Relaxed point defects in Hf3TiN4 (R-3m)

Each is one defect in a periodic cell, named by the atoms that it adds and removes. Nearby atoms may have rearranged, and its site needn't be the most stable one. Unless it was free, the lattice is the bulk crystal's, which may come from another functional.

One Ti vacancy (Hf27N36Ti8), relaxed in r2SCAN:
71
Lattice="4.742 8.2133 0 -9.4839 0 0 -1.5807 0.9126 10.2615" pbc="T T T"
Hf -6.32 0.005 0
Hf -0.01 0.006 0.007
Hf -4.742 2.738 0
Hf 1.584 2.749 0.011
Hf -3.164 5.47 0
Hf 3.154 5.467 0.011
N -6.341 1.816 1.339
N -3.164 1.827 1.268
N 0.022 1.819 1.335
N -4.743 4.583 1.339
N -1.577 4.588 1.325
N -3.157 7.298 1.334
N -0.02 7.285 1.325
N 3.178 7.285 1.335
N 1.578 4.565 1.35
Hf -4.704 0.928 2.606
Hf -1.615 0.932 2.614
Hf -3.156 3.61 2.606
Hf -7.905 0.872 2.733
Hf -6.315 3.646 2.666
Hf -0.013 3.644 2.651
Hf -4.708 6.41 2.733
Hf -1.613 6.407 2.731
Hf 1.58 6.402 2.651
N -7.906 2.747 3.923
N -4.742 2.738 3.923
N -1.577 2.74 3.924
N -3.16 5.396 3.876
N -6.332 5.474 3.923
N 0.011 5.469 3.919
N 1.581 8.209 3.924
N -4.809 8.252 3.884
N -1.511 8.252 3.876
Ti -9.459 1.796 5.129
Ti -6.346 1.785 5.131
Ti -3.165 1.827 5.085
Ti -4.719 4.603 5.131
Ti -1.605 4.592 5.133
Ti -6.285 7.294 5.129
Ti -0.037 7.307 5.133
Ti -7.9 4.561 5.177
N -4.733 0.915 6.339
N -1.591 0.919 6.343
N -3.158 3.641 6.339
N -0.004 3.649 6.337
N -6.322 3.65 6.339
N 1.58 6.393 6.337
N -7.904 0.992 6.386
N -4.811 6.349 6.386
N -1.514 6.35 6.378
Hf -3.159 5.516 7.528
Hf -4.71 8.195 7.531
Hf -1.615 8.192 7.528
Hf -4.75 2.742 7.595
Hf -1.568 2.744 7.61
Hf 0.034 5.456 7.647
Hf 1.581 8.199 7.61
Hf -7.909 2.778 7.656
Hf -6.36 5.46 7.656
N -9.488 1.8 8.937
N -6.321 1.805 8.922
N -3.159 1.824 8.911
N -4.724 4.572 8.922
N -1.602 4.57 8.926
N -6.303 7.316 8.937
N -3.166 7.303 8.928
N -0.017 7.316 8.926
N -7.9 4.561 8.993
Hf -4.734 0.921 10.25
Hf -3.165 3.639 10.25
Hf -1.57 6.382 10.255

One Hf vacancy (Hf26N36Ti9), relaxed in r2SCAN:
71
Lattice="4.742 8.2133 0 -9.4839 0 0 -1.5807 0.9126 10.2615" pbc="T T T"
Hf -6.4 0 0.002
Hf 1.542 2.67 0
Hf -3.2 5.542 0.002
Hf -0.001 5.476 0.028
Hf 3.2 5.543 0
N -6.319 1.827 1.315
N -3.168 1.829 1.317
N -4.741 4.559 1.315
N -1.587 4.558 1.311
N 1.585 4.56 1.31
N 0.001 7.309 1.311
N 0 1.894 1.362
N -3.108 7.27 1.357
N 3.102 7.266 1.362
Hf -7.933 0.894 2.588
Hf -4.745 0.901 2.649
Hf -1.554 0.897 2.594
Hf -6.33 3.654 2.638
Hf -3.153 3.659 2.649
Hf -4.741 6.424 2.588
Hf -0.003 3.676 2.702
Hf -1.561 6.377 2.697
Hf 1.557 6.378 2.702
N -7.91 2.721 3.903
N -4.735 2.734 3.901
N -1.581 2.721 3.914
N -6.311 5.49 3.903
N -3.174 5.483 3.911
N -4.744 8.215 3.917
N -1.594 8.221 3.911
N 1.595 8.222 3.914
N 0 5.476 3.968
Ti -6.326 1.829 5.122
Ti -3.156 1.822 5.136
Ti -0.004 1.818 5.131
Ti -4.747 4.564 5.122
Ti -1.575 4.562 5.14
Ti 1.581 4.563 5.131
Ti -3.166 7.304 5.125
Ti 0.004 7.297 5.14
Ti 3.165 7.308 5.131
N -7.917 0.904 6.347
N -1.578 0.911 6.345
N -6.322 3.65 6.293
N -4.742 6.405 6.347
N -4.729 0.905 6.351
N -3.148 3.643 6.351
N -0.011 3.636 6.358
N -1.588 6.392 6.361
N 1.588 6.405 6.358
Hf -7.879 2.748 7.56
Hf -4.762 2.749 7.565
Hf -6.319 5.45 7.56
Hf -3.17 5.467 7.613
Hf 0.007 5.471 7.624
Hf -1.578 8.225 7.613
Hf -1.582 2.702 7.673
Hf -4.769 8.229 7.668
Hf 1.611 8.232 7.673
N -9.424 1.86 8.9
N -3.215 1.856 8.905
N -1.581 4.567 8.947
N -6.323 7.232 8.9
N -3.155 7.297 8.945
N -0.003 7.299 8.947
N -6.324 1.817 8.951
N -7.908 4.566 8.951
N -4.736 4.568 8.951
Hf -6.322 3.65 10.234
Hf -4.665 0.912 10.259
Hf -3.123 3.584 10.259
